Relaxed surfaces of In2La3Ca3 (R-3m)

Miller indices refer to the conventional cell with roughly a = 7.3 Å, c = 17.8 Å. A slab's termination, or an adsorbate's site, needn't be the most stable one. Unless it was free, the lattice is the bulk crystal's, which may come from another functional.

A (0001) slab (6 Ca, 4 In and 6 La atoms, net moment 0.8 μB), relaxed in r2SCAN with the first 8 atoms held:
16
Lattice="7.1404 0 0 -3.5702 6.1838 0 0 0 24.6288" pbc="T T F"
In 0 0 10.816
Ca 3.57 0 10.816
Ca -1.785 3.092 10.816
Ca 1.785 3.092 10.816
La 1.785 1.031 13.813
La 5.355 1.031 13.813
In 0 4.123 13.813
La 3.57 4.123 13.813
La 0 1.976 7.811
La -1.859 5.196 7.811
La 1.859 5.196 7.811
In 3.57 2.061 8.067
In 3.57 2.061 16.505
Ca 0 2.13 16.788
Ca -1.726 5.119 16.788
Ca 1.726 5.119 16.788

A (01-12) slab (18 Ca, 12 In and 18 La atoms), relaxed in r2SCAN with the first 16 atoms held:
48
Lattice="7.1404 0 0 0 14.5473 0 0 0 28.3766" pbc="T T F"
Ca 1.785 1.62 12.915
Ca 5.355 1.62 12.915
La 1.785 5.257 12.915
La 5.355 5.257 12.915
Ca 1.785 8.894 12.915
Ca 5.355 8.894 12.915
La 1.785 12.531 12.915
La 5.355 12.531 12.915
Ca 0 3.373 15.462
In 3.57 3.373 15.462
In 0 7.01 15.462
La 3.57 7.01 15.462
Ca 0 10.646 15.462
In 3.57 10.646 15.462
In 0 14.283 15.462
La 3.57 14.283 15.462
Ca 1.775 5.379 7.76
Ca 5.365 5.379 7.76
Ca 1.775 12.652 7.76
Ca 5.365 12.652 7.76
La 1.665 1.747 8.063
La 5.476 1.747 8.063
La 1.665 9.021 8.063
La 5.476 9.021 8.063
In 3.57 3.528 10.313
In 3.57 10.802 10.313
Ca 3.57 7.068 10.376
In 0 7.225 10.384
Ca 3.57 14.341 10.376
In 0 14.499 10.384
La 0 3.802 10.494
La 0 11.075 10.494
Ca 1.791 5.144 18.043
Ca 5.35 5.144 18.043
Ca 1.791 12.417 18.043
Ca 5.35 12.417 18.043
La 1.895 1.515 18.08
La 5.245 1.515 18.08
La 1.895 8.788 18.08
La 5.245 8.788 18.08
In 0 6.991 20.244
In 0 14.265 20.244
In 3.57 3.332 20.309
In 3.57 10.605 20.309
La 0 3.33 20.747
La 0 10.604 20.747
Ca 3.57 6.83 20.928
Ca 3.57 14.104 20.928

A (10-11) slab (12 Ca, 8 In and 12 La atoms), relaxed in r2SCAN with the first 16 atoms held:
32
Lattice="7.1404 0 0 0 12.6743 0 0 0 24.4113" pbc="T T F"
La 1.785 1.006 10.744
La 5.355 1.006 10.744
In 0 4.174 10.744
Ca 3.57 4.174 10.744
La 1.785 7.343 10.744
La 5.355 7.343 10.744
Ca 0 10.511 10.744
In 3.57 10.511 10.744
In 0 0 13.668
La 3.57 0 13.668
Ca 1.785 3.169 13.668
Ca 5.355 3.169 13.668
La 0 6.337 13.668
In 3.57 6.337 13.668
Ca 1.785 9.506 13.668
Ca 5.355 9.506 13.668
Ca 1.745 5.16 7.726
Ca 5.395 5.16 7.726
Ca 1.825 11.497 7.726
Ca 5.315 11.497 7.726
In 3.57 2.027 8.063
La 0 2.08 8.06
In 0 8.364 8.063
La 3.57 8.417 8.06
In 3.57 2.204 16.366
In 0 8.541 16.366
La 1.942 5.352 16.545
La 5.198 5.352 16.545
La 1.628 11.689 16.545
La 5.512 11.689 16.545
Ca 0 2.233 16.749
Ca 3.57 8.57 16.749

A (01-15) slab (24 Ca, 16 In and 24 La atoms), relaxed in r2SCAN with the first 32 atoms held:
64
Lattice="7.1404 0 0 0 23.8438 0 0 0 26.519" pbc="T T F"
La 1.785 1.443 10.928
La 5.355 1.443 10.928
Ca 0 7.404 10.928
In 3.57 7.404 10.928
La 1.785 13.365 10.928
La 5.355 13.365 10.928
In 0 19.326 10.928
Ca 3.57 19.326 10.928
In 0 4.116 12.482
La 3.57 4.116 12.482
Ca 1.785 10.077 12.482
Ca 5.355 10.077 12.482
La 0 16.037 12.482
In 3.57 16.037 12.482
Ca 1.785 21.998 12.482
Ca 5.355 21.998 12.482
Ca 0 0.828 14.037
In 3.57 0.828 14.037
La 1.785 6.789 14.037
La 5.355 6.789 14.037
In 0 12.749 14.037
Ca 3.57 12.749 14.037
La 1.785 18.71 14.037
La 5.355 18.71 14.037
Ca 1.785 3.5 15.591
Ca 5.355 3.5 15.591
La 0 9.461 15.591
In 3.57 9.461 15.591
Ca 1.785 15.422 15.591
Ca 5.355 15.422 15.591
In 0 21.383 15.591
La 3.57 21.383 15.591
Ca 3.57 1.203 7.697
Ca 0 13.125 7.697
La 1.857 8.166 8.09
La 5.284 8.166 8.09
La 1.713 20.088 8.09
La 5.427 20.088 8.09
In 0 2.01 8.205
In 3.57 13.932 8.205
La 3.57 10.789 9.079
La 0 22.711 9.079
Ca 1.769 4.651 9.232
Ca 5.372 4.651 9.232
Ca 1.801 16.573 9.232
Ca 5.339 16.573 9.232
In 0 10.517 9.587
In 3.57 22.439 9.587
In 0 6.247 17.014
In 3.57 18.169 17.014
La 1.77 0.279 17.275
La 5.371 0.279 17.275
La 1.8 12.201 17.275
La 5.34 12.201 17.275
Ca 3.57 5.883 17.471
Ca 0 17.804 17.471
In 3.57 2.79 18.367
In 0 14.712 18.367
Ca 1.785 8.675 18.549
Ca 5.355 8.675 18.549
Ca 1.785 20.597 18.549
Ca 5.355 20.597 18.549
La 0 3.458 18.757
La 3.57 15.38 18.757

A (02-21) slab (12 Ca, 8 In and 12 La atoms, net moment 0.5 μB), relaxed in r2SCAN with the first 16 atoms held:
32
Lattice="7.1404 0 0 3.5702 12.1611 0 0 0 26.3051" pbc="T T F"
La 1.785 0.524 10.867
La 5.355 0.524 10.867
La 3.57 6.605 10.867
In 7.14 6.605 10.867
Ca 1.785 3.826 12.391
Ca 5.355 3.826 12.391
In 3.57 9.907 12.391
Ca 7.14 9.907 12.391
In 3.57 1.048 13.914
La 7.14 1.048 13.914
La 5.355 7.129 13.914
La 8.926 7.129 13.914
Ca 3.57 4.35 15.438
In 7.14 4.35 15.438
Ca 5.355 10.431 15.438
Ca 8.926 10.431 15.438
La 3.571 0.64 7.782
La 1.879 5.862 8.093
La 5.262 5.863 8.094
In 3.57 12.091 8.162
Ca 7.14 3.08 9.05
Ca 5.321 9.409 9.186
Ca 8.959 9.409 9.185
In 3.57 3.353 9.518
In 3.57 7.498 16.847
La 1.823 1.502 17.013
La 5.316 1.502 17.014
La 7.141 7.911 17.274
In 7.14 11.072 18.148
Ca 1.776 5.032 18.334
Ca 5.366 5.032 18.333
Ca 3.57 10.204 18.636
